Relaxed structures from a DFT study of Cu(iPr-amd) adsorbed on Al-terminated θ-CuAl2(001) precovered with 15.9 Al per nm²

They can include metastable forms and reference structures, such as a clean host or a free molecule. Learned potentials proposed many of the starting structures, and made any amorphous part.

A slab (Al109C8Cu31H17N2), relaxed in rev-vdW-DF2 with the first 60 atoms held:
167
Lattice="13.5152 0 0 0 13.5152 0 0 0 27.5" pbc="T T F"
Al 2.275 0.068 6
Al 5.474 0.428 6
Al 13.447 2.275 6
Al 3.131 2.635 6
Al 7.681 2.771 6
Al 10.88 3.131 6
Al 5.338 4.978 6
Al 8.537 5.338 6
Al 13.087 5.474 6
Al 2.771 5.834 6
Al 10.744 7.681 6
Al 0.428 8.041 6
Al 4.978 8.177 6
Al 8.177 8.537 6
Al 2.635 10.384 6
Al 5.834 10.744 6
Al 10.384 10.88 6
Al 0.068 11.24 6
Al 8.041 13.087 6
Al 11.24 13.447 6
Cu 0 0 7.218
Cu 9.461 1.352 7.218
Cu 5.406 2.703 7.218
Cu 1.352 4.055 7.218
Cu 10.812 5.406 7.218
Cu 6.758 6.758 7.218
Cu 2.703 8.109 7.218
Cu 12.164 9.461 7.218
Cu 8.109 10.812 7.218
Cu 4.055 12.164 7.218
Al 3.987 0.924 8.435
Al 7.186 1.284 8.435
Al 11.736 1.419 8.435
Al 1.419 1.779 8.435
Al 9.393 3.627 8.435
Al 12.591 3.987 8.435
Al 3.627 4.122 8.435
Al 6.826 4.482 8.435
Al 1.284 6.33 8.435
Al 4.482 6.69 8.435
Al 9.033 6.826 8.435
Al 12.232 7.186 8.435
Al 6.69 9.033 8.435
Al 9.889 9.393 8.435
Al 0.924 9.529 8.435
Al 4.122 9.889 8.435
Al 12.096 11.736 8.435
Al 1.779 12.096 8.435
Al 6.33 12.232 8.435
Al 9.529 12.591 8.435
Cu 0 0 9.653
Cu 9.461 1.352 9.653
Cu 5.406 2.703 9.653
Cu 1.352 4.055 9.653
Cu 10.812 5.406 9.653
Cu 6.758 6.758 9.653
Cu 2.703 8.109 9.653
Cu 12.164 9.461 9.653
Cu 8.109 10.812 9.653
Cu 4.055 12.164 9.653
Al 5.459 0.454 10.817
Al 7.711 2.772 10.784
Al 10.953 3.092 10.752
Al 5.289 4.98 10.811
Al 8.57 5.365 10.837
Al 13.079 5.496 10.795
Al 2.753 5.842 10.83
Al 0.392 8.037 10.789
Al 4.963 8.164 10.834
Al 8.201 8.519 10.84
Al 2.647 10.383 10.826
Al 5.815 10.7 10.812
Al 10.344 10.847 10.848
Al 0.102 11.243 10.776
Al 8.05 13.095 10.824
Al 11.231 13.408 10.774
Al 2.296 0.094 10.858
Al 0.018 2.247 10.875
Al 3.129 2.644 10.883
Al 10.726 7.688 10.856
Cu 0.059 0.004 12.143
Cu 9.501 1.28 12.113
Cu 5.394 2.72 12.123
Cu 10.807 5.428 12.123
Cu 6.754 6.698 12.081
Cu 2.648 8.124 12.145
Cu 12.094 9.456 12.124
Cu 4.043 12.118 12.137
Cu 1.364 4.09 12.151
Cu 8.069 10.835 12.162
Al 11.97 11.807 12.924
Al 6.353 12.457 12.941
Al 9.52 3.545 13.028
Al 12.555 3.897 12.995
Al 6.993 4.382 12.963
Al 1.059 6.437 13.04
Al 0.895 9.671 12.954
Al 11.75 1.371 13.107
Al 4.352 6.637 13.076
Al 6.692 8.954 13.095
Al 3.96 0.95 13.159
Al 7.312 1.417 13.203
Al 4.112 9.808 13.242
Al 1.439 1.836 13.321
Al 3.582 4.07 13.335
Al 11.993 7.246 13.322
Al 9.757 9.388 13.303
Al 1.834 12.156 13.282
Al 9.057 6.789 13.375
Al 9.415 12.601 13.379
Al 6.596 6.478 14.561
Al 12.107 9.649 14.724
Al 4.332 12.137 14.718
Al 5.578 2.815 14.767
Al 1.116 4.308 14.795
Al 7.608 10.935 14.819
Al 0.001 13.507 14.81
Al 10.919 5.083 14.873
Al 2.402 8.173 14.874
Al 9.748 1.39 15.023
Al 8.185 3.533 15.308
Al 6.52 0.125 15.426
Al 0.888 10.603 15.424
Al 11.291 12.353 15.421
Al 12.224 2.72 15.455
Al 0.045 6.764 15.546
Al 8.174 8.437 15.572
Al 5.516 9.067 15.553
Al 4.124 6.307 15.775
Al 4.015 1.037 15.948
Al 3.421 3.696 16.127
Al 10.99 7.573 16.096
Al 1.248 1.951 16.181
Al 8.769 5.961 16.281
Al 9.956 10.207 16.256
Al 2.15 12.758 16.318
Al 3.36 10.285 16.389
Al 8.839 12.751 16.428
Al 6.173 4.608 16.809
Cu 6.418 7.083 16.884
H 6.724 1.972 17.706
H 6.48 9.628 18.187
H 8.828 3.296 18.432
H 5.258 2.041 18.72
C 6.358 2.066 18.742
N 6.364 4.55 18.71
H 4.13 8.608 18.666
N 6.222 6.878 18.86
H 7.88 8.994 19.088
C 6.819 9.271 19.172
H 6.718 1.181 19.288
C 6.873 3.339 19.399
C 8.406 3.36 19.449
C 6.202 5.69 19.443
C 5.981 8.095 19.669
C 4.489 8.431 19.693
H 8.776 4.289 19.91
H 6.731 10.109 19.881
H 8.788 2.506 20.029
H 3.894 7.607 20.116
H 4.298 9.34 20.282
H 6.504 3.331 20.434
H 6.324 7.907 20.699
C 5.96 5.542 20.934
H 5.347 4.654 21.129
H 5.427 6.4 21.349
H 6.904 5.429 21.49

A slab (Al109C8Cu31H17N2), relaxed in rev-vdW-DF2 with the first 60 atoms held:
167
Lattice="13.5152 0 0 0 13.5152 0 0 0 27.5" pbc="T T F"
Al 2.275 0.068 6
Al 5.474 0.428 6
Al 13.447 2.275 6
Al 3.131 2.635 6
Al 7.681 2.771 6
Al 10.88 3.131 6
Al 5.338 4.978 6
Al 8.537 5.338 6
Al 13.087 5.474 6
Al 2.771 5.834 6
Al 10.744 7.681 6
Al 0.428 8.041 6
Al 4.978 8.177 6
Al 8.177 8.537 6
Al 2.635 10.384 6
Al 5.834 10.744 6
Al 10.384 10.88 6
Al 0.068 11.24 6
Al 8.041 13.087 6
Al 11.24 13.447 6
Cu 0 0 7.218
Cu 9.461 1.352 7.218
Cu 5.406 2.703 7.218
Cu 1.352 4.055 7.218
Cu 10.812 5.406 7.218
Cu 6.758 6.758 7.218
Cu 2.703 8.109 7.218
Cu 12.164 9.461 7.218
Cu 8.109 10.812 7.218
Cu 4.055 12.164 7.218
Al 3.987 0.924 8.435
Al 7.186 1.284 8.435
Al 11.736 1.419 8.435
Al 1.419 1.779 8.435
Al 9.393 3.627 8.435
Al 12.591 3.987 8.435
Al 3.627 4.122 8.435
Al 6.826 4.482 8.435
Al 1.284 6.33 8.435
Al 4.482 6.69 8.435
Al 9.033 6.826 8.435
Al 12.232 7.186 8.435
Al 6.69 9.033 8.435
Al 9.889 9.393 8.435
Al 0.924 9.529 8.435
Al 4.122 9.889 8.435
Al 12.096 11.736 8.435
Al 1.779 12.096 8.435
Al 6.33 12.232 8.435
Al 9.529 12.591 8.435
Cu 0 0 9.653
Cu 9.461 1.352 9.653
Cu 5.406 2.703 9.653
Cu 1.352 4.055 9.653
Cu 10.812 5.406 9.653
Cu 6.758 6.758 9.653
Cu 2.703 8.109 9.653
Cu 12.164 9.461 9.653
Cu 8.109 10.812 9.653
Cu 4.055 12.164 9.653
Al 0.138 11.234 10.733
Al 7.694 2.808 10.773
Al 10.948 3.099 10.767
Al 5.329 4.967 10.833
Al 13.076 5.479 10.794
Al 2.767 5.82 10.789
Al 0.392 8.019 10.79
Al 4.974 8.199 10.824
Al 2.684 10.39 10.845
Al 5.832 10.724 10.81
Al 8.03 13.107 10.783
Al 11.249 13.399 10.781
Al 2.3 0.098 10.851
Al 5.424 0.463 10.858
Al 0.016 2.255 10.874
Al 3.126 2.643 10.866
Al 8.529 5.373 10.853
Al 10.717 7.664 10.864
Al 8.194 8.511 10.853
Al 10.374 10.82 10.851
Cu 0.055 0.01 12.125
Cu 9.511 1.305 12.08
Cu 5.403 2.716 12.15
Cu 1.351 4.072 12.137
Cu 10.777 5.392 12.107
Cu 2.664 8.142 12.134
Cu 12.116 9.387 12.146
Cu 8.135 10.815 12.105
Cu 4.086 12.146 12.149
Cu 6.708 6.741 12.155
Al 9.33 3.586 12.949
Al 0.932 9.715 12.948
Al 12.555 3.936 13.026
Al 1.102 6.404 13.02
Al 4.31 6.549 12.966
Al 12.152 11.713 12.957
Al 6.42 12.395 12.96
Al 7.322 1.385 13.12
Al 11.744 1.404 13.071
Al 6.703 9.034 13.113
Al 9.612 12.565 13.087
Al 6.821 4.508 13.236
Al 3.89 0.956 13.257
Al 1.409 1.836 13.338
Al 3.56 3.991 13.327
Al 8.976 6.744 13.337
Al 12.009 7.141 13.319
Al 9.809 9.315 13.316
Al 4.116 9.841 13.292
Al 1.873 12.221 13.283
Al 5.562 2.593 14.744
Al 12.223 9.486 14.74
Al 7.983 10.981 14.667
Al 4.413 12.182 14.723
Al 1.149 4.276 14.822
Al 10.772 5.018 14.821
Al 6.298 6.81 14.801
Al 2.393 8.173 14.806
Al 13.447 13.497 14.79
Al 9.66 1.166 14.948
Al 11.193 12.271 15.34
Al 6.802 0.066 15.424
Al 12.108 2.703 15.42
Al 8.226 3.349 15.352
Al 3.625 5.87 15.446
Al 0.852 10.764 15.42
Al 0.112 6.728 15.549
Al 8.309 8.391 15.547
Al 5.795 9.461 15.641
Al 11.029 7.389 16.119
Al 1.063 1.945 16.211
Al 3.405 3.339 16.206
Al 8.599 5.868 16.188
Al 3.364 10.23 16.213
Al 2.221 12.904 16.181
Al 4.432 0.824 16.433
Al 6.049 4.674 16.425
Al 10.204 10.025 16.379
Al 8.942 12.623 16.738
Cu 7.786 10.367 17.006
H 11.093 0.799 17.717
H 8.827 2.031 17.959
H 6.695 8.293 18.418
N 8.869 12.849 18.631
H 4.94 10.153 18.66
C 11.031 0.541 18.788
N 7.573 10.923 18.882
H 11.549 13.097 18.939
C 8.849 1.793 19.036
C 9.582 0.47 19.271
H 11.573 1.324 19.34
H 7.805 1.748 19.384
H 8.165 8.346 19.423
C 7.084 8.553 19.415
C 8.075 12.044 19.384
H 9.357 2.622 19.552
C 5.303 10.319 19.687
C 6.8 10.015 19.762
H 5.081 11.365 19.949
H 6.596 7.896 20.15
H 9.633 0.28 20.352
H 4.735 9.66 20.361
H 7.144 10.151 20.799
C 7.765 12.46 20.811
H 7.719 0.035 20.899
H 6.8 12.067 21.139
H 8.534 12.096 21.511

A slab (Al109C8Cu31H17N2), relaxed in rev-vdW-DF2 with the first 60 atoms held:
167
Lattice="13.5152 0 0 0 13.5152 0 0 0 27.5" pbc="T T F"
Al 2.275 0.068 6
Al 5.474 0.428 6
Al 13.447 2.275 6
Al 3.131 2.635 6
Al 7.681 2.771 6
Al 10.88 3.131 6
Al 5.338 4.978 6
Al 8.537 5.338 6
Al 13.087 5.474 6
Al 2.771 5.834 6
Al 10.744 7.681 6
Al 0.428 8.041 6
Al 4.978 8.177 6
Al 8.177 8.537 6
Al 2.635 10.384 6
Al 5.834 10.744 6
Al 10.384 10.88 6
Al 0.068 11.24 6
Al 8.041 13.087 6
Al 11.24 13.447 6
Cu 0 0 7.218
Cu 9.461 1.352 7.218
Cu 5.406 2.703 7.218
Cu 1.352 4.055 7.218
Cu 10.812 5.406 7.218
Cu 6.758 6.758 7.218
Cu 2.703 8.109 7.218
Cu 12.164 9.461 7.218
Cu 8.109 10.812 7.218
Cu 4.055 12.164 7.218
Al 3.987 0.924 8.435
Al 7.186 1.284 8.435
Al 11.736 1.419 8.435
Al 1.419 1.779 8.435
Al 9.393 3.627 8.435
Al 12.591 3.987 8.435
Al 3.627 4.122 8.435
Al 6.826 4.482 8.435
Al 1.284 6.33 8.435
Al 4.482 6.69 8.435
Al 9.033 6.826 8.435
Al 12.232 7.186 8.435
Al 6.69 9.033 8.435
Al 9.889 9.393 8.435
Al 0.924 9.529 8.435
Al 4.122 9.889 8.435
Al 12.096 11.736 8.435
Al 1.779 12.096 8.435
Al 6.33 12.232 8.435
Al 9.529 12.591 8.435
Cu 0 0 9.653
Cu 9.461 1.352 9.653
Cu 5.406 2.703 9.653
Cu 1.352 4.055 9.653
Cu 10.812 5.406 9.653
Cu 6.758 6.758 9.653
Cu 2.703 8.109 9.653
Cu 12.164 9.461 9.653
Cu 8.109 10.812 9.653
Cu 4.055 12.164 9.653
Al 2.296 0.103 10.849
Al 5.436 0.461 10.84
Al 7.697 2.788 10.784
Al 10.946 3.099 10.77
Al 5.313 4.958 10.798
Al 8.545 5.353 10.837
Al 13.078 5.485 10.798
Al 2.755 5.818 10.777
Al 10.718 7.679 10.848
Al 0.391 8.04 10.805
Al 4.978 8.193 10.798
Al 8.209 8.517 10.837
Al 2.623 10.411 10.778
Al 5.835 10.738 10.8
Al 0.082 11.25 10.771
Al 8.048 13.098 10.819
Al 11.236 13.39 10.785
Al 0.019 2.26 10.88
Al 3.124 2.629 10.866
Al 10.365 10.831 10.868
Cu 0.055 0.016 12.136
Cu 9.512 1.262 12.113
Cu 5.394 2.704 12.137
Cu 1.355 4.078 12.139
Cu 10.771 5.384 12.1
Cu 6.73 6.71 12.131
Cu 2.64 8.152 12.136
Cu 4.063 12.159 12.131
Cu 12.144 9.424 12.15
Cu 8.09 10.828 12.154
Al 4.323 6.535 12.916
Al 6.363 12.441 12.947
Al 11.752 1.443 13.045
Al 9.381 3.564 12.988
Al 12.561 3.966 13.043
Al 1.149 6.395 13.033
Al 0.957 9.783 12.979
Al 4.182 9.839 13.018
Al 12.047 11.752 12.968
Al 6.88 4.447 13.125
Al 6.747 8.957 13.129
Al 7.327 1.39 13.155
Al 12.066 7.142 13.173
Al 3.971 0.9 13.316
Al 1.499 1.853 13.323
Al 3.561 3.992 13.315
Al 8.984 6.742 13.333
Al 9.803 9.343 13.27
Al 1.9 12.295 13.315
Al 9.496 12.544 13.365
Al 5.561 2.655 14.732
Al 6.362 6.699 14.709
Al 13.448 0.139 14.757
Al 1.143 4.311 14.844
Al 2.573 8.168 14.773
Al 12.239 9.44 14.788
Al 7.645 10.9 14.781
Al 4.376 11.983 14.819
Al 10.757 5.002 14.917
Al 9.748 1.295 14.964
Al 6.709 0.047 15.412
Al 12.134 2.727 15.438
Al 8.18 3.389 15.364
Al 3.709 5.863 15.402
Al 5.276 9.277 15.413
Al 0.678 11.062 15.408
Al 13.443 6.735 15.451
Al 11.427 12.185 15.483
Al 10.485 7.562 15.554
Al 7.769 8.51 16.123
Al 9.874 10.116 16.051
Al 3.398 3.376 16.223
Al 2.209 13.021 16.161
Al 4.405 0.859 16.322
Al 1.062 2.019 16.277
Al 8.476 5.905 16.264
Cu 0.853 8.847 16.442
Al 8.974 12.667 16.448
Al 6.002 4.673 16.52
Al 3.019 10.222 16.61
H 11.857 8.91 17.723
H 5.51 11.183 17.697
H 12.941 6.596 18.211
H 5.699 8.688 18.294
N 1.005 8.889 18.451
N 3.151 9.822 18.476
C 5.105 11.354 18.708
H 4.437 12.228 18.671
C 12.096 9.2 18.758
H 12.241 10.292 18.78
C 2.115 9.206 19.106
C 13.155 6.952 19.232
C 13.342 8.47 19.244
C 5.325 8.917 19.305
C 4.383 10.125 19.254
H 11.23 8.944 19.388
H 5.958 11.6 19.36
H 0.545 6.431 19.579
H 4.825 8.013 19.682
H 12.312 6.661 19.876
H 6.195 9.129 19.946
H 13.481 8.791 20.287
H 4.08 10.391 20.278
C 2.24 8.889 20.588
H 1.669 7.993 20.848
H 3.276 8.706 20.879
H 1.864 9.723 21.203

A slab (Al109C8Cu31H17N2), relaxed in rev-vdW-DF2 with the first 60 atoms held:
167
Lattice="13.5152 0 0 0 13.5152 0 0 0 27.5" pbc="T T F"
Al 2.275 0.068 6
Al 5.474 0.428 6
Al 13.447 2.275 6
Al 3.131 2.635 6
Al 7.681 2.771 6
Al 10.88 3.131 6
Al 5.338 4.978 6
Al 8.537 5.338 6
Al 13.087 5.474 6
Al 2.771 5.834 6
Al 10.744 7.681 6
Al 0.428 8.041 6
Al 4.978 8.177 6
Al 8.177 8.537 6
Al 2.635 10.384 6
Al 5.834 10.744 6
Al 10.384 10.88 6
Al 0.068 11.24 6
Al 8.041 13.087 6
Al 11.24 13.447 6
Cu 0 0 7.218
Cu 9.461 1.352 7.218
Cu 5.406 2.703 7.218
Cu 1.352 4.055 7.218
Cu 10.812 5.406 7.218
Cu 6.758 6.758 7.218
Cu 2.703 8.109 7.218
Cu 12.164 9.461 7.218
Cu 8.109 10.812 7.218
Cu 4.055 12.164 7.218
Al 3.987 0.924 8.435
Al 7.186 1.284 8.435
Al 11.736 1.419 8.435
Al 1.419 1.779 8.435
Al 9.393 3.627 8.435
Al 12.591 3.987 8.435
Al 3.627 4.122 8.435
Al 6.826 4.482 8.435
Al 1.284 6.33 8.435
Al 4.482 6.69 8.435
Al 9.033 6.826 8.435
Al 12.232 7.186 8.435
Al 6.69 9.033 8.435
Al 9.889 9.393 8.435
Al 0.924 9.529 8.435
Al 4.122 9.889 8.435
Al 12.096 11.736 8.435
Al 1.779 12.096 8.435
Al 6.33 12.232 8.435
Al 9.529 12.591 8.435
Cu 0 0 9.653
Cu 9.461 1.352 9.653
Cu 5.406 2.703 9.653
Cu 1.352 4.055 9.653
Cu 10.812 5.406 9.653
Cu 6.758 6.758 9.653
Cu 2.703 8.109 9.653
Cu 12.164 9.461 9.653
Cu 8.109 10.812 9.653
Cu 4.055 12.164 9.653
Al 2.292 0.093 10.831
Al 5.503 0.441 10.769
Al 7.712 2.78 10.788
Al 10.941 3.094 10.755
Al 5.288 4.987 10.817
Al 8.569 5.37 10.842
Al 13.079 5.497 10.794
Al 2.753 5.839 10.841
Al 0.392 8.039 10.786
Al 8.195 8.523 10.845
Al 2.64 10.375 10.823
Al 5.81 10.689 10.812
Al 0.097 11.248 10.785
Al 8.067 13.091 10.836
Al 11.23 13.417 10.78
Al 0.01 2.247 10.877
Al 3.127 2.656 10.865
Al 10.72 7.696 10.853
Al 4.958 8.151 10.853
Al 10.341 10.857 10.85
Cu 9.495 1.295 12.122
Cu 5.401 2.735 12.112
Cu 10.812 5.44 12.123
Cu 6.75 6.701 12.089
Cu 2.647 8.118 12.144
Cu 12.084 9.479 12.124
Cu 4.034 12.091 12.13
Cu 0.076 0.023 12.162
Cu 1.349 4.075 12.153
Cu 8.056 10.838 12.163
Al 11.966 11.83 12.935
Al 6.327 12.464 12.947
Al 3.951 0.937 12.977
Al 9.51 3.567 13.037
Al 12.535 3.874 12.979
Al 6.981 4.393 12.975
Al 1.05 6.44 13.034
Al 0.884 9.652 12.956
Al 11.745 1.346 13.135
Al 4.344 6.658 13.136
Al 6.688 8.953 13.108
Al 7.29 1.424 13.202
Al 3.573 4.083 13.304
Al 11.993 7.279 13.308
Al 9.754 9.411 13.32
Al 4.113 9.797 13.252
Al 1.82 12.135 13.259
Al 1.442 1.845 13.399
Al 9.056 6.803 13.369
Al 9.398 12.607 13.371
Al 6.6 6.494 14.583
Al 12.105 9.694 14.737
Al 4.271 12.141 14.736
Al 5.553 2.837 14.8
Al 1.068 4.338 14.782
Al 7.584 10.944 14.814
Al 10.943 5.125 14.853
Al 2.373 8.187 14.883
Al 0.029 13.48 14.862
Al 9.707 1.423 14.992
Al 8.149 3.562 15.324
Al 6.391 0.188 15.412
Al 0.91 10.619 15.408
Al 11.243 12.443 15.418
Al 12.166 2.744 15.453
Al 0.019 6.803 15.536
Al 3.67 1.148 15.584
Al 8.183 8.456 15.597
Al 5.535 9.101 15.585
Al 4.157 6.456 15.875
Al 3.366 3.813 16.086
Al 10.968 7.621 16.085
Al 9.936 10.275 16.238
Al 1.15 2.017 16.27
Al 8.789 5.965 16.268
Al 3.349 10.264 16.445
Al 8.747 12.805 16.384
Al 2.134 12.731 16.477
Al 6.081 4.637 16.831
Cu 6.453 7.099 16.921
H 5.593 1.978 17.795
H 8.106 2.369 18.083
H 6.023 9.548 18.351
N 6.403 4.504 18.716
H 8.444 8.828 18.655
C 5.466 2.208 18.867
N 6.567 6.828 18.898
H 4.456 2.617 19.015
C 7.939 2.588 19.151
H 4.737 8.753 19.293
C 5.769 9.132 19.338
H 5.542 1.253 19.41
C 6.539 3.173 19.363
C 6.673 5.624 19.442
H 8.728 3.286 19.471
H 8.058 1.646 19.707
C 6.745 8.03 19.742
C 8.19 8.532 19.686
H 8.906 7.757 19.995
H 5.81 9.952 20.07
H 8.322 9.412 20.335
H 6.362 3.293 20.442
H 6.492 7.773 20.783
C 7.119 5.457 20.884
H 7.798 4.605 20.985
H 7.651 6.338 21.249
H 6.259 5.279 21.55
